Relaxed structures from a DFT study of the 180° domain wall on (11-20) in wurtzite Al0.750Ga0.250N

They can include metastable forms and reference structures, such as a clean host or a free molecule. Learned potentials proposed many of the starting structures, and made any amorphous part.

The alloy with the wall at one place (90 Al, 30 Ga and 120 N atoms), relaxed in r2SCAN+rVV10:
240
Lattice="10.0605 0 0 0 10.8102 0.0001 -0.0002 2.7019 23.4876" pbc="T T T"
N 2.774 2.983 0.825
N 7.879 2.979 0.827
Al 9.806 2.999 0.832
Al 7.286 4.742 0.823
N 0.324 4.766 0.82
Al 2.236 4.758 0.832
N 5.372 4.815 0.835
N 2.823 8.393 0.82
Al 4.734 8.386 0.829
N 7.939 8.381 0.837
Al 9.839 8.395 0.825
N 5.347 10.127 0.819
N 0.324 10.177 0.828
Al 2.239 10.162 0.817
Ga 7.323 10.169 0.838
Ga 4.764 3.013 0.856
N 7.92 5.657 2.328
N 0.366 7.451 2.337
N 2.796 0.282 2.353
N 7.91 0.296 2.413
Al 9.803 0.282 2.362
N 0.328 2.078 2.365
Al 2.218 2.074 2.36
N 5.407 2.083 2.408
Al 7.299 2.074 2.367
N 2.836 5.675 2.362
Al 4.729 5.682 2.355
Al 9.805 5.673 2.354
Al 2.251 7.476 2.353
N 5.3 7.474 2.364
Ga 7.248 7.466 2.364
Ga 4.743 11.08 2.37
N 7.908 2.93 3.936
N 2.842 2.966 3.915
Al 4.747 2.966 3.935
Al 9.801 2.97 3.929
N 0.327 4.772 3.922
Al 2.231 4.76 3.909
N 5.327 4.751 3.876
Ga 7.275 4.763 3.926
N 2.856 8.405 3.891
Al 4.756 8.387 3.925
Ga 9.781 8.386 3.919
N 0.352 10.227 3.931
Al 2.244 10.192 3.921
Al 7.274 10.195 3.942
N 7.839 8.402 3.954
N 5.379 10.164 3.965
N 2.873 11.109 5.447
N 0.345 2.076 5.484
Al 2.248 2.081 5.481
N 5.368 2.081 5.483
Al 7.278 2.072 5.488
N 2.803 5.621 5.479
Ga 4.749 5.661 5.483
N 7.89 5.692 5.521
Al 9.788 5.658 5.487
N 0.286 7.455 5.52
Ga 2.225 7.471 5.476
N 5.386 7.488 5.454
Al 7.28 7.479 5.491
Al 4.772 11.096 5.485
N 7.881 11.093 5.486
Al 9.782 11.098 5.481
N 2.853 2.968 7.047
Al 4.76 2.957 7.046
N 7.888 2.963 7.043
Al 9.792 2.964 7.039
N 5.402 4.725 7.048
N 0.32 4.762 7.049
Al 2.219 4.753 7.042
Ga 4.762 8.401 7.046
N 7.882 8.41 7.012
N 0.277 10.186 7.037
Ga 2.23 10.204 7.046
N 5.386 10.24 7.045
Al 7.287 10.201 7.04
Al 7.295 4.758 7.051
N 2.823 8.367 7.078
Al 9.776 8.384 7.052
N 0.357 2.05 8.568
Al 2.256 2.07 8.606
N 5.363 2.076 8.605
Al 7.267 2.072 8.593
N 7.889 5.631 8.613
N 2.802 5.69 8.566
Ga 4.748 5.663 8.61
Al 9.786 5.68 8.596
N 0.318 7.482 8.603
Al 2.218 7.48 8.614
N 5.348 7.495 8.647
Ga 7.286 7.478 8.603
N 2.874 11.1 8.647
Al 4.771 11.092 8.606
N 7.88 11.093 8.597
Al 9.782 11.083 8.6
N 5.391 10.148 10.124
N 0.344 10.184 10.146
Al 7.285 10.192 10.149
N 2.868 2.934 10.175
Al 4.763 2.972 10.164
N 7.83 2.973 10.152
Ga 9.772 2.97 10.164
N 0.296 4.811 10.168
Ga 2.229 4.765 10.178
N 5.372 4.754 10.216
Al 7.267 4.764 10.175
N 2.834 8.386 10.163
Al 4.73 8.387 10.178
N 7.93 8.43 10.167
Al 9.813 8.389 10.171
Al 2.236 10.182 10.173
N 7.898 11.121 11.648
Al 2.253 2.045 11.717
N 0.343 2.05 11.737
N 5.386 2.073 11.674
Al 7.291 2.059 11.695
N 7.885 5.647 11.706
N 2.841 5.706 11.739
Al 4.749 5.704 11.708
Al 9.798 5.711 11.71
N 0.338 7.471 11.697
Al 2.257 7.464 11.701
N 5.288 7.479 11.71
Ga 7.281 7.453 11.684
N 2.792 11.075 11.722
Ga 4.782 11.086 11.696
Al 9.812 11.1 11.681
N 7.439 2.975 13.334
N 9.91 4.775 13.347
Al 0.448 8.392 13.339
N 2.361 8.381 13.348
Ga 7.949 10.176 13.343
N 9.932 10.152 13.303
Al 0.429 3.008 13.355
N 2.354 2.989 13.355
Ga 5.448 3.005 13.368
Al 7.99 4.743 13.354
Al 2.933 4.758 13.365
N 4.846 4.809 13.355
Al 5.421 8.384 13.36
N 7.319 8.389 13.367
N 4.844 10.145 13.391
Al 2.937 10.151 13.356
N 9.922 7.452 14.848
Al 2.947 2.08 14.887
N 4.837 2.052 14.924
Al 7.985 2.091 14.888
N 9.876 2.119 14.893
N 7.355 5.618 14.89
Al 0.449 5.666 14.883
N 2.341 5.679 14.896
Al 5.461 5.676 14.885
Al 2.96 7.465 14.874
N 4.855 7.462 14.896
Ga 7.984 7.453 14.896
Ga 0.457 11.099 14.874
N 2.398 11.092 14.886
Al 5.445 11.083 14.891
N 7.334 11.141 14.887
N 2.333 2.97 16.444
Al 5.463 2.968 16.449
N 4.837 4.743 16.402
Al 2.937 4.762 16.443
Al 7.991 4.76 16.449
N 9.892 4.777 16.444
N 2.395 8.403 16.411
Al 5.454 8.384 16.438
Al 2.969 10.195 16.446
Al 0.432 2.981 16.457
N 7.371 2.974 16.453
Ga 0.454 8.375 16.454
N 7.348 8.353 16.494
N 4.872 10.184 16.454
Ga 7.965 10.191 16.46
N 9.902 10.207 16.479
Al 2.943 2.086 18.003
N 4.852 2.079 17.999
Al 7.975 2.088 18.013
N 9.881 2.084 18.011
N 2.321 5.622 18.004
Al 0.423 5.659 18.013
Ga 5.48 5.652 17.991
N 7.437 5.664 18.011
Ga 2.946 7.462 18.016
N 4.884 7.484 17.98
Al 7.995 7.468 18.022
N 9.889 7.451 18.045
Al 0.435 11.102 18.02
N 2.328 11.111 17.966
Al 5.464 11.1 17.995
N 7.358 11.117 18.054
Al 5.462 2.969 19.549
N 4.873 10.204 19.527
Al 0.431 2.973 19.569
N 2.328 2.965 19.563
N 7.37 2.984 19.568
N 4.822 4.736 19.562
Al 2.924 4.762 19.573
Al 8 4.766 19.571
N 9.898 4.768 19.579
Al 0.416 8.381 19.582
N 2.304 8.356 19.609
Ga 5.495 8.384 19.57
N 7.45 8.382 19.58
Ga 2.936 10.188 19.567
Al 8.002 10.19 19.561
N 9.904 10.191 19.57
Al 0.435 5.678 21.136
N 2.329 5.676 21.127
Ga 5.475 5.683 21.124
N 7.427 5.68 21.124
Al 8.01 7.47 21.136
N 9.897 7.473 21.144
Al 0.439 11.092 21.135
Ga 5.469 11.092 21.134
N 7.413 11.114 21.095
Al 2.923 12.894 21.131
N 4.809 12.901 21.077
Al 8 12.899 21.118
N 9.892 12.884 21.128
Al 2.933 7.467 21.15
N 4.821 7.499 21.159
N 2.326 11.112 21.166
Ga 5.434 2.995 22.645
N 7.419 3.009 22.634
Ga 7.987 10.142 22.648
Al 0.416 2.996 22.667
N 2.333 2.987 22.666
Al 2.901 4.759 22.669
N 4.805 4.776 22.668
Al 7.995 4.768 22.667
N 9.909 4.772 22.675
N 7.366 8.341 22.654
Al 0.442 8.394 22.667
N 2.354 8.382 22.679
Al 5.452 8.404 22.669
Al 2.92 10.156 22.668
N 4.843 10.152 22.693
N 9.971 10.17 22.673

The alloy with the wall at one place (90 Al, 30 Ga and 120 N atoms), relaxed in r2SCAN+rVV10:
240
Lattice="10.0605 0 -0.0003 0 10.8102 0.0004 -0.001 2.7026 23.4876" pbc="T T T"
N 2.782 2.981 0.808
Ga 4.771 3.008 0.834
N 7.861 2.982 0.824
Al 9.788 3.003 0.831
Al 7.283 4.748 0.829
N 0.31 4.767 0.815
Al 2.228 4.752 0.832
N 5.369 4.815 0.83
N 2.829 8.386 0.814
Al 4.737 8.388 0.82
N 7.926 8.381 0.846
Al 9.828 8.387 0.822
N 0.348 10.147 0.796
N 5.309 10.149 0.841
Al 2.257 10.159 0.816
Ga 7.293 10.163 0.829
N 2.834 0.286 2.346
N 0.358 7.443 2.332
Al 2.247 7.466 2.345
Al 4.729 0.274 2.352
N 7.868 0.324 2.372
Ga 9.802 0.286 2.357
N 5.374 2.042 2.392
N 0.347 2.126 2.368
Al 2.235 2.078 2.354
Al 7.267 2.094 2.364
N 7.901 5.628 2.364
N 2.837 5.666 2.365
Al 4.733 5.673 2.355
Al 9.791 5.666 2.355
Ga 7.243 7.449 2.368
N 5.296 7.469 2.355
N 2.848 2.971 3.914
Al 4.753 2.967 3.919
N 7.881 2.971 3.926
Al 9.785 2.98 3.931
N 5.38 4.744 3.864
N 0.323 4.776 3.925
Al 2.225 4.758 3.912
Al 7.28 4.762 3.922
N 2.842 8.393 3.887
Al 4.737 8.382 3.912
Ga 9.786 8.376 3.921
Al 2.259 10.191 3.913
N 5.289 10.184 3.913
Ga 7.24 10.194 3.939
N 7.848 8.363 3.959
N 0.368 10.204 3.965
N 5.381 7.487 5.437
N 0.338 2.08 5.482
Al 2.243 2.085 5.476
N 5.362 2.08 5.472
Al 7.271 2.087 5.482
N 2.807 5.618 5.48
Ga 4.755 5.656 5.46
N 7.868 5.666 5.479
Al 9.773 5.655 5.486
N 0.276 7.448 5.529
Ga 2.217 7.465 5.478
Al 7.275 7.463 5.501
N 2.858 11.111 5.451
Al 4.752 11.1 5.469
N 7.889 11.117 5.513
Al 9.783 11.099 5.488
N 2.845 2.969 7.045
Al 4.753 2.969 7.025
N 7.888 2.978 7.029
Al 9.786 2.971 7.036
N 5.395 4.736 7.037
N 0.316 4.767 7.047
Al 2.217 4.757 7.047
Al 7.291 4.769 7.041
Ga 4.763 8.387 7.036
N 0.26 10.18 7.043
Ga 2.208 10.191 7.035
N 5.394 10.213 6.996
Al 7.288 10.187 7.035
N 2.822 8.356 7.082
N 7.858 8.379 7.051
Al 9.758 8.377 7.058
N 0.326 2.072 8.59
Al 2.217 2.086 8.605
N 5.402 2.092 8.559
Al 7.291 2.085 8.586
N 2.788 5.672 8.604
Ga 4.739 5.68 8.599
N 7.887 5.683 8.59
Al 9.782 5.679 8.604
N 0.317 7.475 8.605
Al 2.205 7.467 8.62
N 5.394 7.497 8.642
Al 7.281 7.468 8.609
N 2.801 11.114 8.636
Ga 4.741 11.091 8.597
N 7.891 11.11 8.569
Al 9.782 11.091 8.611
Ga 4.765 2.988 10.132
N 7.905 3.01 10.091
Al 9.814 3.001 10.125
N 0.308 4.779 10.143
Al 2.22 4.758 10.147
N 5.407 4.767 10.143
Al 7.312 4.767 10.132
N 7.898 8.345 10.139
N 2.809 8.38 10.138
Al 4.728 8.397 10.138
Al 9.806 8.4 10.14
Ga 7.28 10.145 10.118
N 0.317 10.172 10.134
Al 2.238 10.152 10.141
N 2.772 2.986 10.15
N 5.297 10.151 10.174
Al 2.898 2.047 11.788
N 4.805 2.018 11.8
Ga 7.966 2.07 11.783
N 9.957 2.071 11.767
Al 0.41 5.7 11.79
N 2.331 5.688 11.786
Ga 5.451 5.717 11.814
N 7.447 5.676 11.783
Al 7.992 7.448 11.785
Al 2.914 7.456 11.788
N 4.824 7.511 11.785
N 9.909 7.473 11.787
Al 0.436 11.102 11.773
N 2.346 11.076 11.78
Al 5.419 11.085 11.798
N 7.319 11.104 11.792
Al 0.435 2.985 13.316
N 2.33 2.98 13.323
Ga 5.451 2.973 13.333
Al 2.917 4.774 13.318
Al 7.997 4.779 13.327
N 9.892 4.777 13.327
Al 0.455 8.375 13.312
N 2.344 8.384 13.322
Al 5.438 8.384 13.316
N 7.326 8.351 13.285
Al 2.952 10.174 13.308
N 4.848 10.174 13.338
Ga 7.975 10.173 13.327
N 9.911 10.155 13.279
N 7.394 3.004 13.361
N 4.803 4.789 13.364
N 4.834 7.451 14.843
N 2.373 11.106 14.841
Al 2.941 2.088 14.879
N 4.837 2.056 14.935
Al 7.971 2.083 14.903
N 9.862 2.12 14.878
N 7.346 5.63 14.886
Al 0.436 5.671 14.886
N 2.332 5.671 14.882
Al 5.444 5.671 14.896
Al 2.931 7.465 14.873
Ga 7.988 7.463 14.88
N 9.941 7.477 14.874
Ga 0.434 11.091 14.881
Al 5.457 11.087 14.881
N 7.36 11.105 14.921
Al 0.412 2.99 16.439
N 2.308 3.002 16.401
Al 5.465 2.989 16.443
Al 2.935 4.782 16.438
N 4.844 4.775 16.446
Al 7.968 4.775 16.448
N 9.873 4.787 16.438
N 2.323 8.326 16.437
Al 0.429 8.366 16.449
Ga 5.464 8.357 16.439
Ga 2.939 10.169 16.441
N 4.875 10.191 16.419
Al 7.986 10.186 16.445
N 7.369 2.984 16.45
N 7.413 8.393 16.482
N 9.882 10.156 16.474
Ga 2.935 2.093 18.002
N 4.883 2.131 18.005
Al 7.98 2.095 18.003
N 9.885 2.08 17.995
Al 0.424 5.668 17.998
N 2.33 5.66 18.007
Al 5.453 5.658 18.003
N 7.359 5.676 18
N 4.812 7.425 18.007
Al 2.92 7.459 18.002
Al 7.996 7.458 18.008
N 9.894 7.467 18.008
Al 0.418 11.091 18.006
N 2.308 11.072 18.032
Ga 5.473 11.098 18.012
N 7.418 11.111 17.975
N 9.851 4.755 19.523
N 2.325 8.389 19.532
Al 0.413 2.973 19.558
N 2.307 3.001 19.6
Al 5.466 2.985 19.566
N 7.37 2.977 19.563
Al 2.949 4.771 19.559
N 4.86 4.777 19.567
Al 7.958 4.775 19.558
N 7.413 8.336 19.565
Al 0.429 8.379 19.56
Ga 5.465 8.371 19.564
Al 2.922 10.18 19.57
N 4.818 10.194 19.594
Ga 8.001 10.183 19.564
N 9.946 10.188 19.574
N 2.357 5.64 21.119
Ga 0.422 5.672 21.124
Al 5.474 5.675 21.121
N 7.375 5.672 21.125
Ga 2.954 7.476 21.136
Al 7.982 7.46 21.135
N 9.873 7.516 21.129
Al 0.452 11.093 21.133
N 2.342 11.089 21.128
Al 5.435 11.087 21.133
N 7.324 11.133 21.119
Al 2.926 12.884 21.124
N 4.815 12.859 21.069
Al 7.984 12.894 21.116
N 9.881 12.877 21.118
N 4.89 7.454 21.173
Ga 5.415 2.986 22.638
N 7.396 3 22.63
N 4.826 4.789 22.625
Ga 7.966 10.156 22.644
Al 0.421 2.985 22.656
N 2.343 2.98 22.659
Al 2.921 4.748 22.664
N 9.875 4.741 22.703
Al 7.965 4.76 22.666
N 7.371 8.349 22.661
Al 0.425 8.407 22.666
N 2.334 8.409 22.702
Al 5.459 8.414 22.67
Al 2.926 10.167 22.659
N 4.853 10.173 22.662
N 9.951 10.182 22.663

The alloy with the wall at one place (90 Al, 30 Ga and 120 N atoms), relaxed in r2SCAN+rVV10:
240
Lattice="10.0605 0 0 0 10.8102 0 -0.0018 2.7035 23.4875" pbc="T T T"
N 2.782 2.981 0.808
Ga 4.771 3.008 0.833
N 7.861 2.982 0.823
Al 9.788 3.003 0.831
Al 7.284 4.748 0.829
N 0.31 4.768 0.814
Al 2.229 4.752 0.832
N 5.369 4.815 0.829
N 2.829 8.386 0.815
Al 4.737 8.388 0.819
N 7.926 8.381 0.846
Al 9.828 8.387 0.822
N 0.348 10.147 0.796
N 5.309 10.149 0.841
Al 2.257 10.159 0.816
Ga 7.293 10.164 0.828
N 2.835 0.286 2.347
N 0.359 7.443 2.332
Al 2.247 7.466 2.345
Al 4.73 0.274 2.351
N 7.869 0.324 2.371
Ga 9.802 0.286 2.357
N 5.374 2.042 2.39
N 0.347 2.126 2.368
Al 2.235 2.077 2.353
Al 7.267 2.094 2.363
N 7.902 5.629 2.363
N 2.837 5.666 2.365
Al 4.733 5.673 2.354
Al 9.791 5.667 2.355
Ga 7.244 7.449 2.367
N 5.297 7.469 2.354
N 2.848 2.971 3.913
Al 4.753 2.965 3.917
N 7.881 2.971 3.925
Al 9.786 2.98 3.932
N 5.38 4.742 3.863
N 0.323 4.776 3.924
Al 2.225 4.758 3.912
Al 7.28 4.762 3.922
N 2.842 8.392 3.888
Al 4.737 8.381 3.91
Ga 9.787 8.376 3.922
Al 2.26 10.191 3.915
N 5.289 10.183 3.913
Ga 7.24 10.194 3.938
N 7.849 8.363 3.959
N 0.369 10.204 3.965
N 5.381 7.486 5.433
N 0.337 2.082 5.483
Al 2.241 2.084 5.474
N 5.362 2.079 5.469
Al 7.272 2.087 5.48
N 2.807 5.617 5.481
Ga 4.754 5.656 5.456
N 7.867 5.666 5.479
Al 9.771 5.657 5.483
N 0.275 7.45 5.532
Ga 2.215 7.463 5.477
Al 7.275 7.463 5.498
N 2.859 11.11 5.454
Al 4.752 11.1 5.467
N 7.89 11.116 5.512
Al 9.784 11.1 5.487
N 2.846 2.973 7.043
Al 4.746 2.968 7.024
N 7.894 2.984 7.026
Al 9.785 2.975 7.043
N 5.399 4.727 7.032
N 0.318 4.765 7.041
Al 7.29 4.767 7.046
Ga 4.755 8.385 7.033
N 0.268 10.179 7.042
Ga 2.211 10.191 7.047
N 5.399 10.202 6.991
Al 7.288 10.183 7.039
Al 2.212 4.756 7.052
N 2.824 8.36 7.083
N 7.863 8.382 7.051
Al 9.756 8.383 7.065
N 5.39 2.083 8.528
N 7.885 11.119 8.543
N 0.32 2.075 8.576
Al 2.239 2.067 8.582
Al 7.296 2.068 8.551
N 2.76 5.675 8.586
Ga 4.754 5.693 8.56
N 7.883 5.685 8.572
Al 9.802 5.699 8.572
Al 2.213 7.448 8.596
Al 7.289 7.446 8.577
N 0.298 7.476 8.592
N 5.383 7.48 8.602
N 2.798 11.112 8.629
Ga 4.78 11.099 8.574
Al 9.795 11.118 8.578
Al 0.424 3.003 10.22
N 2.335 2.987 10.225
Ga 5.437 2.989 10.232
N 7.422 3.01 10.176
Al 2.896 4.759 10.237
N 4.797 4.768 10.249
Al 7.994 4.767 10.217
N 9.908 4.774 10.221
N 7.372 8.341 10.231
Al 0.415 8.405 10.233
N 2.331 8.38 10.228
Al 5.455 8.391 10.239
Al 2.925 10.145 10.238
Ga 7.95 10.156 10.222
N 9.94 10.184 10.21
N 4.84 10.137 10.258
Al 0.46 11.083 11.744
N 4.805 2.025 11.767
Al 2.916 2.069 11.756
Ga 8.002 2.082 11.755
N 9.949 2.068 11.763
Al 0.426 5.685 11.759
N 2.32 5.688 11.77
Ga 5.47 5.694 11.779
N 7.424 5.67 11.763
Al 2.931 7.476 11.756
N 4.821 7.516 11.762
Al 7.992 7.466 11.758
N 9.885 7.479 11.764
N 2.347 11.077 11.766
Al 5.426 11.067 11.769
N 7.306 11.098 11.76
Al 0.436 2.985 13.326
N 2.337 2.977 13.32
Ga 5.452 2.97 13.335
Al 2.917 4.778 13.324
Al 7.993 4.778 13.331
N 9.894 4.783 13.322
N 7.329 8.347 13.287
Al 0.45 8.372 13.314
N 2.347 8.381 13.32
Al 5.434 8.38 13.322
Al 2.951 10.176 13.317
N 4.854 10.179 13.337
Ga 7.97 10.176 13.326
N 9.915 10.159 13.276
N 7.401 2.995 13.356
N 4.81 4.793 13.362
N 4.832 7.45 14.845
N 2.373 11.107 14.845
Al 2.942 2.089 14.876
N 4.838 2.055 14.933
Al 7.972 2.084 14.9
N 9.864 2.119 14.881
N 7.347 5.631 14.885
Al 0.435 5.671 14.883
N 2.332 5.672 14.883
Al 5.444 5.67 14.893
Al 2.93 7.465 14.872
Ga 7.987 7.464 14.879
N 9.94 7.476 14.874
Ga 0.433 11.089 14.879
Al 5.459 11.087 14.879
N 7.362 11.105 14.919
Al 0.413 2.99 16.441
N 2.309 3.002 16.401
Al 5.466 2.99 16.442
N 7.37 2.984 16.45
Al 2.936 4.782 16.439
N 4.845 4.776 16.446
Al 7.968 4.775 16.447
N 9.873 4.787 16.438
N 2.323 8.326 16.437
Al 0.429 8.367 16.449
Ga 5.465 8.358 16.439
Ga 2.94 10.169 16.442
N 4.876 10.192 16.418
Al 7.987 10.185 16.444
N 7.413 8.393 16.483
N 9.882 10.156 16.474
Ga 2.936 2.093 18.001
N 4.884 2.131 18.004
Al 7.98 2.095 18.002
N 9.885 2.08 17.996
Al 0.425 5.668 17.998
N 2.33 5.66 18.007
Al 5.453 5.658 18.003
N 7.36 5.676 17.999
N 4.812 7.426 18.007
Al 2.92 7.459 18.002
Al 7.996 7.458 18.009
N 9.895 7.467 18.008
Al 0.419 11.091 18.006
N 2.308 11.073 18.033
Ga 5.474 11.098 18.011
N 7.419 11.111 17.974
N 9.852 4.755 19.523
N 2.325 8.39 19.532
Al 0.413 2.974 19.558
N 2.308 3.001 19.6
Al 5.466 2.985 19.566
N 7.37 2.977 19.562
Al 2.95 4.771 19.559
N 4.861 4.777 19.567
Al 7.958 4.775 19.557
N 7.414 8.336 19.565
Al 0.43 8.379 19.56
Ga 5.466 8.371 19.564
Al 2.923 10.18 19.57
N 4.819 10.194 19.593
Ga 8.002 10.183 19.564
N 9.947 10.188 19.574
N 2.357 5.64 21.119
Ga 0.422 5.672 21.124
Al 5.474 5.675 21.12
N 7.375 5.672 21.125
Ga 2.954 7.476 21.135
Al 7.983 7.461 21.135
N 9.874 7.516 21.129
Al 0.453 11.093 21.132
N 2.342 11.089 21.128
Al 5.436 11.087 21.132
N 7.325 11.133 21.118
Al 2.927 12.884 21.124
N 4.815 12.859 21.069
Al 7.984 12.894 21.116
N 9.882 12.877 21.119
N 4.891 7.455 21.172
Ga 5.416 2.986 22.637
N 7.397 3 22.63
N 4.826 4.789 22.624
Ga 7.967 10.156 22.643
Al 0.422 2.985 22.656
N 2.344 2.98 22.659
Al 2.921 4.748 22.663
N 9.876 4.741 22.703
Al 7.966 4.761 22.666
N 7.371 8.349 22.66
Al 0.425 8.407 22.665
N 2.335 8.409 22.702
Al 5.459 8.414 22.669
Al 2.926 10.167 22.659
N 4.853 10.173 22.662
N 9.951 10.182 22.663

The alloy with the wall at one place (90 Al, 30 Ga and 120 N atoms), relaxed in r2SCAN+rVV10:
240
Lattice="10.0605 0 0 0 10.8102 0 -0.0018 2.7035 23.4875" pbc="T T T"
N 2.79 2.982 0.813
Ga 4.779 3.008 0.838
N 7.869 2.982 0.828
Al 9.796 3.003 0.835
Al 7.291 4.748 0.833
N 0.318 4.767 0.819
Al 2.236 4.752 0.837
N 5.377 4.815 0.834
N 2.837 8.386 0.819
Al 4.745 8.388 0.823
N 7.934 8.381 0.85
Al 9.836 8.387 0.826
N 0.356 10.147 0.8
N 5.317 10.15 0.845
Al 2.265 10.159 0.82
Ga 7.301 10.164 0.832
N 0.367 7.443 2.336
Al 2.255 7.466 2.349
N 2.842 0.286 2.351
Al 4.738 0.274 2.356
N 7.877 0.324 2.376
Ga 9.81 0.286 2.362
N 5.382 2.043 2.396
N 0.355 2.126 2.372
Al 2.243 2.078 2.358
Al 7.275 2.094 2.368
N 7.91 5.629 2.368
N 2.845 5.666 2.369
Al 4.741 5.674 2.359
Al 9.799 5.667 2.359
Ga 7.251 7.449 2.372
N 5.305 7.47 2.359
N 2.856 2.972 3.918
Al 4.762 2.967 3.923
N 7.889 2.971 3.93
Al 9.793 2.98 3.936
N 5.388 4.744 3.869
N 0.331 4.776 3.929
Al 2.233 4.758 3.916
Al 7.288 4.762 3.926
N 2.85 8.393 3.891
Al 4.745 8.383 3.915
Ga 9.795 8.376 3.926
Al 2.267 10.191 3.918
N 5.297 10.184 3.918
Ga 7.248 10.194 3.942
N 7.856 8.363 3.963
N 0.377 10.204 3.969
N 5.39 7.488 5.44
N 0.346 2.08 5.487
Al 2.25 2.085 5.479
N 5.37 2.081 5.475
Al 7.28 2.087 5.485
N 2.815 5.618 5.485
Ga 4.763 5.657 5.464
N 7.876 5.667 5.482
Al 9.781 5.655 5.489
N 0.285 7.448 5.534
Ga 2.225 7.465 5.482
Al 7.284 7.464 5.504
N 2.866 11.111 5.456
Al 4.76 11.101 5.473
N 7.897 11.117 5.516
Al 9.791 11.099 5.492
N 2.853 2.97 7.048
Al 4.762 2.968 7.03
N 7.896 2.98 7.031
Al 9.794 2.97 7.043
N 5.402 4.736 7.04
N 0.325 4.766 7.05
Al 7.299 4.77 7.046
Ga 4.772 8.386 7.041
N 0.27 10.179 7.046
Ga 2.218 10.192 7.042
N 5.402 10.213 7.001
Al 7.297 10.188 7.041
Al 2.226 4.759 7.053
N 2.831 8.358 7.086
N 7.868 8.38 7.054
Al 9.768 8.377 7.064
N 0.329 2.075 8.599
Al 2.225 2.086 8.602
N 5.404 2.1 8.567
Al 7.298 2.086 8.583
N 2.792 5.669 8.611
Ga 4.752 5.677 8.601
N 7.89 5.679 8.595
Al 9.792 5.677 8.601
N 0.323 7.478 8.613
Al 2.219 7.47 8.622
N 5.401 7.502 8.643
Al 7.295 7.471 8.607
N 2.806 11.109 8.645
Ga 4.753 11.092 8.598
N 7.894 11.106 8.573
Al 9.791 11.087 8.61
N 7.916 3.007 10.112
N 2.79 2.984 10.166
Ga 4.74 2.974 10.163
Al 9.804 2.979 10.163
N 0.318 4.778 10.165
Al 2.208 4.775 10.177
N 5.424 4.771 10.175
Al 7.31 4.785 10.162
N 7.911 8.334 10.167
N 2.841 8.376 10.166
Al 4.737 8.381 10.171
Al 9.798 8.379 10.177
N 0.341 10.171 10.155
Al 2.234 10.172 10.18
N 5.328 10.159 10.199
Ga 7.269 10.163 10.154
Al 2.243 2.047 11.707
N 5.338 2.02 11.713
N 0.328 2.067 11.7
Ga 7.315 2.068 11.681
N 2.778 5.678 11.711
Ga 4.768 5.709 11.706
N 7.882 5.688 11.707
Al 9.804 5.705 11.701
Al 7.278 7.447 11.691
N 0.333 7.47 11.706
Al 2.247 7.456 11.698
N 5.361 7.514 11.695
N 2.828 11.085 11.709
Al 4.745 11.085 11.714
N 7.934 11.093 11.683
Al 9.83 11.1 11.688
Al 0.418 3.001 13.343
N 2.34 2.98 13.345
N 9.904 4.776 13.344
Al 0.454 8.39 13.347
N 2.369 8.382 13.341
Al 5.443 8.405 13.349
N 7.35 8.365 13.329
N 9.95 10.149 13.308
Al 2.941 10.152 13.349
Ga 5.434 2.995 13.377
N 7.414 3.005 13.374
Al 2.907 4.753 13.354
N 4.811 4.784 13.397
Al 7.985 4.765 13.351
N 4.862 10.172 13.356
Ga 7.97 10.158 13.364
N 4.838 7.449 14.846
Al 2.946 2.085 14.879
N 4.836 2.05 14.944
Al 7.98 2.085 14.896
N 9.866 2.115 14.885
N 7.351 5.636 14.889
Al 0.443 5.671 14.882
N 2.333 5.674 14.889
Al 5.456 5.676 14.896
Al 2.943 7.46 14.871
Ga 8.003 7.461 14.886
N 9.947 7.472 14.882
Ga 0.445 11.093 14.885
N 2.377 11.108 14.853
Al 5.466 11.089 14.877
N 7.363 11.112 14.925
Al 0.419 2.99 16.445
N 2.315 3.002 16.405
Al 2.943 4.782 16.444
N 9.88 4.788 16.441
N 2.332 8.324 16.439
Ga 5.474 8.359 16.445
Ga 2.949 10.167 16.45
N 4.885 10.193 16.42
Al 5.472 2.991 16.45
N 7.376 2.984 16.451
N 4.852 4.777 16.45
Al 7.976 4.775 16.451
Al 0.438 8.367 16.456
N 7.422 8.393 16.489
Al 7.995 10.186 16.451
N 9.889 10.156 16.48
Ga 2.942 2.093 18.005
N 4.89 2.131 18.009
Al 7.987 2.096 18.005
N 9.892 2.08 18
Al 0.431 5.668 18.001
N 2.337 5.66 18.011
Al 5.46 5.658 18.007
N 7.367 5.676 18.003
N 4.82 7.426 18.01
Al 2.928 7.459 18.006
Al 8.004 7.459 18.014
N 9.903 7.466 18.014
Al 0.425 11.09 18.011
N 2.315 11.072 18.037
Ga 5.481 11.098 18.015
N 7.425 11.112 17.979
N 9.859 4.755 19.527
N 2.333 8.389 19.536
Al 0.42 2.974 19.562
N 2.315 3.001 19.604
Al 5.473 2.985 19.571
N 7.377 2.977 19.566
Al 2.957 4.771 19.563
N 4.868 4.777 19.572
Al 7.965 4.775 19.561
N 7.421 8.336 19.57
Al 0.438 8.379 19.565
Ga 5.473 8.371 19.568
Al 2.93 10.18 19.575
N 4.826 10.194 19.597
Ga 8.009 10.183 19.568
N 9.954 10.188 19.579
N 2.365 5.64 21.124
Ga 0.43 5.672 21.128
Al 5.482 5.675 21.125
N 7.382 5.672 21.129
Ga 2.961 7.476 21.14
Al 7.99 7.461 21.14
N 9.881 7.516 21.134
Al 0.46 11.093 21.137
N 2.35 11.089 21.132
Al 5.443 11.087 21.137
N 7.332 11.133 21.123
Al 2.934 12.884 21.128
N 4.822 12.859 21.073
Al 7.991 12.894 21.12
N 9.889 12.877 21.123
N 4.898 7.455 21.176
Ga 5.423 2.986 22.642
N 7.404 3 22.634
N 4.834 4.789 22.629
Ga 7.974 10.156 22.648
Al 0.429 2.985 22.66
N 2.351 2.98 22.663
Al 2.929 4.748 22.668
N 9.883 4.741 22.707
Al 7.973 4.76 22.67
N 7.378 8.349 22.665
Al 0.433 8.407 22.67
N 2.342 8.409 22.706
Al 5.467 8.414 22.674
Al 2.934 10.167 22.664
N 4.861 10.173 22.666
N 9.958 10.182 22.667
